Relaxed crystal structures

Mn2GeN3 (Cmc21), relaxed in r2SCAN:
{"group": "Cmc2_1", "cell": {"a": 9.849, "b": 5.592, "c": 5.083}, "sites": [["Mn", "8b", 0.1696, 0.3428, 0], ["Ge", "4a", 0, 0.1596, 0.4951], ["N", "8b", 0.1551, 0.318, 0.384], ["N", "4a", 0, 0.1526, 0.8636]]}

CaMnN (P42/mmc), relaxed in r2SCAN:
{"group": "P4_2/mmc", "cell": {"a": 3.764, "c": 6.825}, "sites": [["Ca", "2e", 0, 0, 0.25], ["Mn", "2b", 0.5, 0.5, 0], ["N", "2c", 0, 0.5, 0]]}

Mn5Ge3N (P63/mcm), relaxed in r2SCAN:
{"group": "P6_3/mcm", "cell": {"a": 7.231, "c": 5.213}, "sites": [["Mn", "4d", "1/3", "2/3", 0], ["Mn", "6g", 0.2216, 0, 0.25], ["Ge", "6g", 0.5863, 0, 0.25], ["N", "2b", 0, 0, 0]]}

Mn4Co4N (I4/mmm), relaxed in r2SCAN:
{"group": "I4/mmm", "cell": {"a": 5.709, "c": 6.193}, "sites": [["Mn", "8h", 0.2468, 0.2468, 0], ["Co", "4e", 0, 0, 0.2858], ["Co", "4d", 0, 0.5, 0.25], ["N", "2a", 0, 0, 0]]}

Mn6Zn2N (I4/mmm), relaxed in r2SCAN:
{"group": "I4/mmm", "cell": {"a": 5.751, "c": 7.343}, "sites": [["Mn", "4e", 0, 0, 0.2689], ["Mn", "8h", 0.2502, 0.2502, 0], ["Zn", "4d", 0, 0.5, 0.25], ["N", "2a", 0, 0, 0]]}

Mn2Ni2N (P4/mmm), relaxed in r2SCAN:
{"group": "P4/mmm", "cell": {"a": 3.871, "c": 3.699}, "sites": [["Ni", "1a", 0, 0, 0], ["Ni", "1c", 0.5, 0.5, 0], ["Mn", "2e", 0, 0.5, 0.5], ["N", "1d", 0.5, 0.5, 0.5]]}

Mn2Fe2N (P4/mmm), relaxed in r2SCAN:
{"group": "P4/mmm", "cell": {"a": 3.9, "c": 3.853}, "sites": [["Fe", "1a", 0, 0, 0], ["Fe", "1c", 0.5, 0.5, 0], ["Mn", "2e", 0, 0.5, 0.5], ["N", "1d", 0.5, 0.5, 0.5]]}
